Relaxed structures from a DFT study of an O vacancy near the interface of amorphous HfO2 on amorphous In3GaZn2O8

They can include metastable forms and reference structures, such as a clean host or a free molecule. Learned potentials proposed many of the starting structures, and made any amorphous part.

A periodic cell (Ga10Hf40In30O159Zn20, charge +1, net moment 1 μB), relaxed in r2SCAN:
259
Lattice="11 0 0 0 11 0 0 0 26.6804" pbc="T T T"
O 4.342 5.744 0.332
In 1.719 9.251 0.271
O 5.064 0.008 0.515
Ga 0.835 4.081 0.748
O 3.474 8.263 0.725
O 10.504 5.39 0.909
In 9.625 1.832 0.957
Zn 5.062 1.875 1.085
O 0.401 7.783 1.129
O 7.001 5.298 1.428
Zn 6.9 7.387 1.426
O 7.411 9.657 1.481
O 8.849 7.341 1.58
In 9.609 9.388 1.796
O 0.578 2.609 1.915
O 0.695 10.214 1.908
In 1.877 0.954 1.987
O 1.938 5.052 1.984
In 4.859 9.508 1.964
In 3.654 6.507 2.116
Zn 7.214 0.415 2.287
In 8.88 5.263 2.34
O 3.566 2.161 2.42
Ga 0.73 6.454 2.411
O 9.228 0.405 2.481
O 6.424 2.273 2.504
Zn 5.92 4.117 2.457
O 9.141 3.199 2.766
O 5.384 7.61 2.763
O 3.123 10.411 2.936
Zn 3.021 3.8 3.298
O 2.111 7.34 3.3
O 4.596 5.02 3.471
O 5.777 10.71 3.547
O 10.503 5.917 3.668
In 1.532 9.25 3.711
Zn 4.236 0.862 3.832
O 10.258 9.086 3.893
Zn 7.745 2.437 3.96
In 10.986 3.388 3.988
O 7.887 5.623 4.24
O 0.681 1.28 4.268
In 9.941 0.125 4.517
In 5.765 6.58 4.663
In 9.234 7.375 4.673
O 1.848 3.944 4.794
O 8 0.691 4.938
O 7.278 8.094 4.891
In 6.632 9.945 5.325
O 3.485 1.35 5.486
O 7.043 3.101 5.669
O 9.785 3.655 5.652
O 3.832 6.911 5.682
O 1.847 9.305 5.77
Ga 8.084 4.653 5.856
In 1.527 1.17 6.233
In 2.596 5.269 6.215
O 4.741 9.711 6.346
O 6.309 5.508 6.363
O 10.649 0.047 6.528
Ga 3.351 8.467 6.531
O 9.905 7.93 6.558
Zn 5.487 3.593 6.85
Ga 4.249 0.419 6.893
In 7.628 1.442 6.941
Zn 0.311 9.181 6.979
O 7.466 10.369 7.207
O 5.563 1.575 7.411
O 3.812 4.223 7.489
O 8.807 5.311 7.461
O 1.016 5.516 7.5
In 10.563 3.975 7.678
O 2.728 0.314 7.903
O 0.836 2.255 7.941
Ga 9.147 7.05 7.94
O 9.062 2.326 8.097
Zn 6.364 6.066 8.164
O 2.843 8.084 8.273
In 10.302 0.584 8.576
O 7.536 7.567 8.747
O 6.331 4.081 8.802
O 0.491 9.765 8.87
Zn 1.475 6.707 8.99
In 7.024 9.697 9.088
Zn 2.135 1.935 9.349
O 10.407 7.013 9.294
Zn 5.403 1.318 9.407
In 4.314 4.458 9.528
In 2.638 9.799 9.507
O 4.963 10.386 9.601
O 7.268 1.214 9.738
O 9.049 10.037 9.749
In 8.001 3.343 9.767
O 10.019 4.23 9.827
O 5.27 6.436 9.809
O 3.974 2.445 9.895
Ga 10.508 8.791 10.249
O 2.664 5.611 10.275
O 10.391 1.232 10.539
O 2.297 0.447 10.74
O 1.342 7.993 10.7
Ga 9.804 5.899 10.791
In 7.018 7.093 10.954
In 3.762 7.191 11.093
O 1.663 2.954 11.24
O 7.974 5.265 11.179
O 6.664 9.119 11.17
In 8.505 0.566 11.274
O 9.164 7.649 11.339
In 10.593 3.044 11.631
O 3.546 9.147 11.602
Ga 5.15 10.126 11.561
Zn 0.739 0.383 11.832
O 8.437 2.716 11.845
In 3.555 1.89 11.93
O 4.162 4.026 12.144
O 10.81 9.676 12.074
O 5.441 0.887 12.248
In 2.093 4.759 12.166
O 10.868 5.223 12.194
O 5.435 6.765 12.52
In 1.351 8.329 12.77
Zn 7.942 4.273 12.898
In 9.143 8.786 13.106
O 8.082 10.697 13.075
O 10.814 1.492 13.162
Ga 5.212 5.057 13.198
O 2.616 6.586 13.19
O 2.622 0.985 13.589
O 5.21 9.84 13.67
O 10.727 7.477 13.871
O 1.211 3.913 13.97
Zn 5.88 8.041 13.979
O 7.732 7.715 14.089
Hf 6.364 0.408 14.214
Zn 3.381 10.344 14.326
O 9.065 4.624 14.398
Hf 10.942 5.563 14.372
Zn 9.759 0.716 14.685
Hf 1.178 2.002 14.699
O 2.245 8.752 14.664
O 4.448 5.235 14.898
O 5.244 2.009 15.061
Hf 3.135 6.982 15.3
O 8.062 0.441 15.423
O 0.471 10.947 15.394
O 10.412 2.454 15.64
Zn 8.283 6.71 15.576
O 4.892 7.94 15.661
O 1.499 5.891 15.805
Hf 5.73 3.894 15.886
O 2.481 2.392 16.222
O 9.998 5.931 16.235
O 5.801 10.774 16.15
O 3.097 10.715 16.281
O 7.45 2.82 16.366
Hf 9.221 3.863 16.439
O 6.922 5.444 16.366
Hf 1.347 9.722 16.683
Hf 4.308 1.188 16.84
O 7.631 7.938 17.049
O 2.478 7.822 17.247
Hf 5.799 8.935 17.191
Hf 7.781 0.932 17.338
O 4.627 3.465 17.386
O 10.784 8.282 17.365
O 0.132 4.113 17.588
Hf 0.659 6.416 17.646
O 9.472 10.695 17.673
Hf 2 3.32 17.916
O 9.234 2.104 18.229
O 8.618 4.67 18.209
O 5.926 1.295 18.298
Hf 9.035 8.815 18.336
Hf 7.07 6.036 18.351
O 5.299 7.396 18.418
O 4.482 9.91 18.507
O 7.207 10.038 18.497
O 1.283 10.667 18.47
O 3.363 1.871 18.653
O 2.188 5.184 18.707
O 0.894 2.133 19.121
Hf 10.48 0.569 19.238
O 5.979 4.813 19.334
Hf 10.046 3.693 19.436
Hf 3.604 8.155 19.386
Hf 5.244 2.995 19.488
O 10.681 5.885 19.49
O 8.333 7.2 19.494
O 1.498 7.727 19.731
O 10.011 9.487 19.993
Hf 5.892 10.695 20.034
Hf 2.498 0.679 20.092
O 6.84 2.445 20.512
Hf 1.527 5.787 20.641
O 4.52 1.047 20.721
O 9.823 1.952 20.699
O 8.708 4.513 20.723
O 3.627 6.573 20.652
O 2.716 9.718 20.734
O 5.072 9.036 20.898
O 0.632 0.188 21.004
O 0.486 3.999 21.027
O 4.28 3.694 21.149
Hf 9.294 6.356 21.143
Hf 0.701 9.078 21.195
O 7.332 10.649 21.369
O 2.296 1.929 21.713
O 0.104 6.987 21.872
Hf 7.5 3.495 22.012
Hf 0.311 2.148 22.09
O 8.034 7.617 22.097
Hf 4.393 5.503 22.233
O 6.407 5.206 22.387
O 2.254 5.641 22.535
Hf 3.902 9.139 22.601
Hf 4.148 2.153 22.665
Hf 8.207 9.532 22.669
O 1.962 8.567 22.821
O 10.223 9.403 22.794
O 4.197 0.037 23.113
O 8.855 5.36 23.076
O 6.191 2.363 23.25
O 8.908 2.611 23.276
O 4.799 7.372 23.27
O 4.031 4.055 23.631
O 0.6 0.677 23.723
O 0.442 3.256 23.813
Hf 7.261 6.591 23.809
Hf 1.351 6.87 23.835
O 8.617 10.923 24.249
O 7.27 8.652 24.265
Hf 9.729 4.208 24.548
O 3.212 1.835 24.56
Hf 7.526 1.703 24.682
Hf 10.508 10.249 24.695
O 6.133 0.191 24.923
O 10.931 5.91 24.904
O 3.746 9.2 24.855
O 5.756 5.795 25
O 2.804 6.305 25.052
O 0.586 8.503 25.242
Hf 4.126 0.119 25.268
Hf 1.173 1.893 25.273
O 8.042 3.513 25.484
O 8.407 6.264 25.49
Hf 3.861 4.314 25.605
Hf 4.487 7.383 25.601
Hf 7.281 9.894 26.084
O 10.844 0.565 26.203
O 10.599 3.121 26.198
O 9.287 9.151 26.218
O 2.17 3.506 26.287
Zn 6.76 4.684 26.306
O 5.294 3.144 26.352
Hf 10.029 7.113 26.358
O 2.384 0.31 26.511
O 7.933 0.963 26.638
O 6.044 8.289 26.56

A periodic cell (Ga10Hf40In30O159Zn20, charge +1, net moment 1 μB), relaxed in r2SCAN:
259
Lattice="11 0 0 0 11 0 0 0 26.6804" pbc="T T T"
O 4.324 5.721 0.335
In 1.721 9.25 0.282
O 5.067 10.986 0.512
Ga 0.831 4.075 0.749
O 3.467 8.243 0.73
O 10.501 5.382 0.901
In 9.615 1.824 0.952
Zn 5.052 1.863 1.062
O 0.404 7.766 1.128
O 6.968 5.284 1.431
Zn 6.897 7.382 1.43
O 7.423 9.633 1.475
O 8.848 7.324 1.581
In 9.616 9.375 1.803
O 0.548 2.607 1.9
O 0.701 10.193 1.917
In 1.845 0.949 2.042
O 1.921 5.017 2.026
In 4.846 9.488 1.968
In 3.647 6.476 2.123
Zn 7.222 0.394 2.274
In 8.859 5.251 2.316
O 3.543 2.166 2.377
Ga 0.723 6.443 2.413
O 9.232 0.393 2.479
O 6.369 2.236 2.53
Zn 5.907 4.096 2.479
O 9.101 3.187 2.733
O 5.377 7.588 2.764
O 3.132 10.406 2.954
Zn 3.002 3.764 3.338
O 2.11 7.315 3.311
O 4.568 4.994 3.491
O 5.802 10.673 3.535
O 10.504 5.859 3.667
In 1.554 9.232 3.737
Zn 4.31 0.893 3.752
Zn 7.739 2.4 3.948
In 10.947 3.418 3.945
O 10.275 9.063 3.896
O 0.695 1.288 4.206
O 7.869 5.608 4.217
In 9.973 0.115 4.515
In 5.769 6.558 4.654
In 9.244 7.353 4.67
O 8.023 0.667 4.94
O 1.831 3.802 4.882
O 7.281 8.057 4.924
In 6.661 9.923 5.319
O 3.547 1.439 5.389
O 7.017 3.071 5.647
O 9.745 3.627 5.626
O 3.862 6.873 5.727
Ga 8.046 4.633 5.826
O 1.87 9.192 5.802
In 1.563 1.451 6.146
In 2.615 5.23 6.214
O 4.744 9.733 6.326
O 6.279 5.463 6.356
O 10.743 0.11 6.511
O 9.877 7.99 6.55
Ga 3.405 8.448 6.525
Ga 4.262 0.469 6.773
Zn 5.457 3.57 6.825
In 7.629 1.428 6.925
Zn 0.309 9.22 6.944
O 7.473 10.355 7.215
O 5.569 1.564 7.419
O 8.777 5.35 7.412
O 0.945 5.555 7.367
O 3.784 4.166 7.521
In 10.51 3.995 7.629
O 2.737 0.484 7.786
O 0.836 2.34 7.941
Ga 9.071 7.105 7.894
O 9.053 2.317 8.096
Zn 6.416 6.02 8.16
O 2.958 8.15 8.349
In 10.337 0.59 8.539
O 6.345 4.061 8.782
O 7.485 7.574 8.753
Zn 1.258 6.566 8.945
O 0.547 9.75 8.874
In 7.031 9.702 9.1
O 10.31 7.035 9.267
In 2.656 10.062 9.324
Zn 5.391 1.268 9.395
Zn 2.138 2.09 9.356
In 4.372 4.421 9.563
O 4.88 10.351 9.629
O 7.259 1.139 9.724
In 8.002 3.314 9.743
O 9.089 9.992 9.741
O 10.047 4.243 9.784
O 5.294 6.398 9.845
O 4.015 2.432 9.941
O 2.633 5.553 10.095
In 3.572 7.435 10.297
Ga 10.536 8.774 10.253
O 10.405 1.179 10.518
O 2.323 0.505 10.743
O 1.284 7.752 10.684
Ga 9.777 5.91 10.761
In 6.991 7.098 11.024
O 7.977 5.251 11.092
O 1.663 2.98 11.178
O 6.628 9.138 11.161
In 8.508 0.519 11.251
O 9.152 7.637 11.4
In 10.605 3.001 11.547
O 3.5 9.024 11.626
Ga 5.084 10.082 11.605
Zn 0.775 0.366 11.834
O 8.443 2.704 11.806
In 3.582 1.945 11.972
In 1.996 4.842 11.998
O 10.958 9.615 12.053
O 4.108 4.103 12.152
O 10.801 5.173 12.188
O 5.431 0.867 12.262
In 1.588 8.289 12.698
Zn 8.229 4.351 12.782
O 5.881 6.618 12.795
O 10.851 1.511 13.13
In 9.319 8.791 13.149
O 8.166 10.726 13.092
Ga 4.516 5.523 13.202
O 2.824 6.488 13.232
O 2.632 1 13.597
O 5.211 9.827 13.668
O 10.928 7.419 13.809
O 1.273 3.959 13.916
Zn 6.021 8.082 14.053
Hf 6.386 0.407 14.205
O 8.992 4.756 14.419
Hf 10.989 5.548 14.407
O 7.898 8.061 14.36
Zn 3.403 10.366 14.363
Zn 9.748 0.768 14.628
Hf 1.19 2.065 14.674
O 2.284 8.745 14.683
O 5.273 2.037 15.047
O 4.415 5.286 15.031
O 0.455 0.01 15.405
O 8.068 0.52 15.423
Hf 3.152 7.063 15.479
O 10.409 2.57 15.557
Zn 8.296 6.721 15.596
O 4.944 7.98 15.696
Hf 5.71 3.923 15.894
O 1.516 5.897 15.853
O 5.809 10.789 16.145
O 2.477 2.415 16.219
O 10.02 5.943 16.251
O 3.088 10.736 16.299
O 7.438 2.855 16.393
O 6.938 5.456 16.378
Hf 9.194 3.9 16.462
Hf 1.312 9.78 16.69
Hf 4.321 1.204 16.844
O 7.628 7.919 17.131
Hf 5.826 8.963 17.233
Hf 7.788 0.959 17.341
O 2.504 7.861 17.307
O 4.632 3.468 17.391
O 10.795 8.298 17.372
O 0.129 4.123 17.603
Hf 0.641 6.414 17.677
O 9.48 10.708 17.676
Hf 1.999 3.332 17.922
O 9.251 2.129 18.208
O 8.626 4.699 18.233
O 5.928 1.31 18.299
Hf 7.078 6.063 18.373
O 5.293 7.415 18.44
Hf 9.043 8.828 18.356
O 4.495 9.937 18.524
O 7.223 10.069 18.516
O 1.278 10.691 18.474
O 3.363 1.878 18.65
O 2.188 5.195 18.717
O 0.897 2.147 19.132
Hf 10.478 0.583 19.249
O 5.973 4.827 19.335
Hf 3.606 8.18 19.41
Hf 5.245 3.01 19.496
Hf 10.053 3.705 19.452
O 10.681 5.889 19.507
O 8.347 7.213 19.529
O 1.492 7.738 19.75
O 10.014 9.509 20.005
Hf 2.5 0.697 20.103
Hf 5.899 10.724 20.054
O 6.84 2.446 20.514
O 4.517 1.064 20.729
O 9.818 1.962 20.699
O 8.705 4.515 20.732
Hf 1.53 5.797 20.658
O 3.626 6.592 20.665
O 2.714 9.735 20.742
O 5.077 9.059 20.913
O 0.632 0.2 21.01
O 0.484 4.008 21.039
O 4.275 3.704 21.15
Hf 9.293 6.355 21.173
Hf 0.701 9.089 21.211
O 7.337 10.661 21.387
O 2.292 1.94 21.723
O 0.105 6.991 21.886
Hf 7.502 3.496 22.022
Hf 0.306 2.151 22.103
O 8.033 7.617 22.116
Hf 4.395 5.512 22.24
O 6.406 5.205 22.392
O 2.256 5.647 22.543
Hf 3.905 9.142 22.617
Hf 4.145 2.162 22.674
Hf 8.205 9.534 22.683
O 1.965 8.572 22.826
O 10.221 9.404 22.8
O 4.184 0.043 23.118
O 8.846 5.354 23.087
O 6.189 2.363 23.25
O 8.91 2.606 23.279
O 4.808 7.372 23.276
O 4.029 4.059 23.628
O 0.597 0.678 23.73
O 0.447 3.258 23.817
Hf 7.252 6.59 23.823
Hf 1.348 6.875 23.845
O 7.264 8.653 24.273
O 8.616 10.923 24.259
O 3.215 1.846 24.569
Hf 9.732 4.199 24.554
Hf 7.517 1.699 24.69
Hf 10.506 10.245 24.707
O 6.128 0.186 24.92
O 10.923 5.91 24.901
O 3.753 9.195 24.857
O 5.745 5.785 25.006
O 2.8 6.3 25.052
O 0.588 8.5 25.245
Hf 4.12 0.118 25.273
Hf 1.174 1.884 25.287
O 8.041 3.508 25.487
O 8.398 6.263 25.499
Hf 3.859 4.297 25.604
Hf 4.479 7.372 25.612
Hf 7.272 9.885 26.087
O 10.839 0.555 26.211
O 10.595 3.11 26.189
O 9.284 9.141 26.215
O 5.301 3.12 26.324
O 2.161 3.512 26.286
Zn 6.752 4.672 26.309
Hf 10.027 7.111 26.358
O 2.378 0.305 26.504
O 7.916 0.957 26.646
O 6.04 8.275 26.561

A periodic cell (Ga10Hf40In30O159Zn20), relaxed in r2SCAN:
259
Lattice="11 0 0 0 11 0 0 0 26.6804" pbc="T T T"
O 4.341 5.744 0.325
In 1.718 9.25 0.265
O 5.058 0.011 0.511
Ga 0.835 4.081 0.745
O 3.473 8.264 0.72
O 10.502 5.391 0.908
In 9.623 1.833 0.957
Zn 5.067 1.876 1.089
O 0.398 7.785 1.123
O 7.005 5.297 1.427
Zn 6.897 7.384 1.42
O 7.407 9.664 1.478
O 8.845 7.343 1.571
In 9.605 9.389 1.795
O 0.58 2.609 1.914
O 0.692 10.217 1.899
In 1.881 0.955 1.982
O 1.938 5.056 1.978
In 4.86 9.511 1.961
In 3.655 6.509 2.109
Zn 7.215 0.415 2.304
In 8.883 5.266 2.346
O 3.569 2.161 2.426
Ga 0.73 6.458 2.407
O 9.227 0.407 2.484
O 6.433 2.277 2.505
Zn 5.926 4.12 2.465
O 9.144 3.2 2.769
O 5.383 7.612 2.757
O 3.121 10.411 2.931
Zn 3.025 3.804 3.3
O 2.111 7.35 3.288
O 4.598 5.026 3.466
O 5.773 10.712 3.55
O 10.5 5.933 3.666
In 1.524 9.256 3.707
Zn 4.226 0.854 3.846
O 10.252 9.091 3.889
Zn 7.747 2.446 3.976
In 10.992 3.379 3.998
O 7.885 5.627 4.243
O 0.682 1.274 4.274
In 9.934 0.127 4.527
In 5.761 6.59 4.669
In 9.231 7.38 4.683
O 1.851 3.967 4.787
O 7.275 8.109 4.875
O 7.995 0.7 4.95
In 6.629 9.955 5.338
O 3.479 1.342 5.499
O 7.041 3.108 5.682
O 9.786 3.659 5.65
O 3.823 6.923 5.672
O 1.833 9.323 5.761
Ga 8.083 4.659 5.866
In 1.524 1.135 6.25
In 2.597 5.274 6.232
O 4.734 9.715 6.339
O 6.313 5.525 6.369
O 10.635 0.045 6.535
Ga 3.338 8.479 6.527
O 9.901 7.935 6.562
Ga 4.247 0.418 6.917
Zn 5.492 3.604 6.884
In 7.623 1.451 6.972
Zn 0.309 9.181 6.998
O 7.455 10.376 7.22
O 5.556 1.582 7.417
O 3.82 4.252 7.511
O 8.816 5.314 7.46
O 1.01 5.524 7.502
In 10.569 3.975 7.692
O 2.722 0.288 7.911
O 0.845 2.25 7.94
Ga 9.149 7.05 7.951
O 9.068 2.342 8.101
Zn 6.349 6.076 8.178
O 2.806 8.095 8.253
In 10.297 0.6 8.591
O 7.537 7.569 8.744
O 6.329 4.092 8.809
O 0.474 9.78 8.876
Zn 1.473 6.711 9.011
In 7.027 9.68 9.104
O 10.411 7.023 9.298
Zn 5.408 1.327 9.426
Zn 2.116 1.938 9.377
In 2.622 9.777 9.537
In 4.311 4.467 9.568
O 4.981 10.392 9.597
O 7.274 1.267 9.738
In 8.011 3.39 9.799
O 10.047 4.236 9.829
O 5.262 6.445 9.814
O 9.039 10.063 9.759
O 3.965 2.447 9.888
O 2.652 5.636 10.286
Ga 10.497 8.806 10.265
O 10.401 1.258 10.548
O 2.305 0.447 10.749
O 1.326 8.037 10.711
Ga 9.806 5.907 10.803
In 7.012 7.067 10.985
O 8.01 5.27 11.164
In 3.784 7.161 11.174
O 6.654 9.097 11.174
In 8.507 0.613 11.277
O 1.65 2.951 11.256
O 9.169 7.671 11.34
O 3.552 9.143 11.594
Ga 5.151 10.121 11.558
In 10.58 3.075 11.673
Zn 0.742 0.405 11.835
In 3.566 1.916 11.94
O 8.454 2.74 11.87
O 4.15 4.054 12.131
O 10.799 9.706 12.091
O 5.438 0.882 12.24
In 2.115 4.755 12.184
O 10.907 5.258 12.188
O 5.424 6.731 12.531
In 1.327 8.349 12.791
Zn 7.74 4.21 12.992
In 9.125 8.809 13.103
O 8.056 10.71 13.05
O 10.812 1.494 13.178
Ga 5.403 4.932 13.184
O 2.584 6.605 13.199
O 2.629 0.988 13.592
O 5.212 9.833 13.675
O 10.701 7.5 13.884
O 1.205 3.91 13.979
Zn 5.858 8.008 13.966
O 7.722 7.744 14.101
Hf 6.367 0.399 14.205
Zn 3.384 10.339 14.326
O 9.133 4.58 14.373
Hf 10.938 5.573 14.355
Zn 9.774 0.706 14.701
Hf 1.184 2.001 14.698
O 2.252 8.747 14.683
O 4.429 5.237 14.878
O 5.235 1.986 15.052
Hf 3.163 6.923 15.267
O 8.074 0.4 15.414
O 0.487 10.931 15.391
Zn 8.29 6.714 15.558
O 10.427 2.418 15.676
O 4.887 7.941 15.661
Hf 5.747 3.906 15.812
O 1.5 5.9 15.81
O 2.488 2.4 16.22
O 9.994 5.939 16.237
O 5.82 10.776 16.163
O 7.467 2.802 16.335
O 3.113 10.727 16.285
Hf 9.231 3.858 16.405
O 6.939 5.437 16.351
Hf 1.377 9.707 16.665
Hf 4.33 1.209 16.825
O 7.631 7.931 17.048
Hf 5.8 8.929 17.182
Hf 7.781 0.923 17.321
O 2.499 7.813 17.284
O 4.675 3.45 17.354
O 10.793 8.282 17.363
O 0.128 4.112 17.585
Hf 0.656 6.417 17.637
O 9.475 10.685 17.663
Hf 1.993 3.317 17.909
O 9.226 2.081 18.245
O 8.613 4.648 18.197
O 5.933 1.288 18.3
Hf 7.073 6.023 18.333
Hf 9.037 8.807 18.324
O 5.3 7.385 18.411
O 4.485 9.894 18.514
O 7.213 10.029 18.499
O 1.293 10.658 18.466
O 3.369 1.889 18.653
O 2.187 5.176 18.71
O 0.89 2.124 19.111
Hf 10.481 0.557 19.227
O 5.978 4.821 19.341
Hf 3.584 8.139 19.34
Hf 10.036 3.68 19.421
Hf 5.247 2.998 19.462
O 10.675 5.874 19.49
O 8.334 7.188 19.483
O 1.478 7.717 19.734
O 10.007 9.479 19.99
Hf 5.898 10.688 20.027
Hf 2.504 0.667 20.07
O 6.834 2.447 20.509
Hf 1.52 5.778 20.633
O 3.617 6.577 20.643
O 4.522 1.038 20.713
O 9.827 1.939 20.7
O 8.709 4.504 20.721
O 2.722 9.702 20.721
O 5.092 9.039 20.909
O 0.64 0.179 20.996
O 0.485 3.989 21.021
O 4.28 3.689 21.137
Hf 9.292 6.35 21.13
Hf 0.702 9.072 21.186
O 7.342 10.659 21.366
O 2.3 1.92 21.699
O 0.097 6.979 21.876
Hf 7.493 3.493 22.004
Hf 0.318 2.142 22.074
O 8.034 7.615 22.09
Hf 4.389 5.499 22.211
O 6.404 5.207 22.381
O 2.253 5.635 22.53
Hf 4.147 2.148 22.648
Hf 3.906 9.134 22.58
Hf 8.206 9.53 22.659
O 1.962 8.562 22.814
O 10.222 9.401 22.791
O 4.194 0.032 23.107
O 8.85 5.358 23.074
O 6.186 2.361 23.249
O 8.899 2.609 23.275
O 4.795 7.365 23.267
O 4.031 4.055 23.621
O 0.603 0.672 23.719
O 0.435 3.249 23.807
Hf 7.257 6.59 23.8
Hf 1.349 6.867 23.823
O 8.614 10.921 24.246
O 7.266 8.652 24.258
Hf 9.726 4.205 24.54
O 3.209 1.834 24.55
Hf 7.524 1.704 24.677
Hf 10.506 10.248 24.688
O 6.13 0.19 24.92
O 10.93 5.907 24.9
O 3.744 9.199 24.851
O 5.757 5.793 24.998
O 2.802 6.303 25.047
O 0.582 8.502 25.237
Hf 4.123 0.119 25.258
Hf 1.171 1.893 25.266
O 8.042 3.513 25.484
O 8.404 6.269 25.485
Hf 3.861 4.314 25.594
Hf 4.485 7.383 25.59
Hf 7.28 9.896 26.079
O 10.841 0.567 26.197
O 10.599 3.123 26.197
O 9.285 9.152 26.215
O 2.169 3.508 26.28
Zn 6.757 4.683 26.305
O 5.29 3.144 26.351
Hf 10.027 7.112 26.353
O 2.381 0.311 26.505
O 7.934 0.964 26.632
O 6.043 8.29 26.555
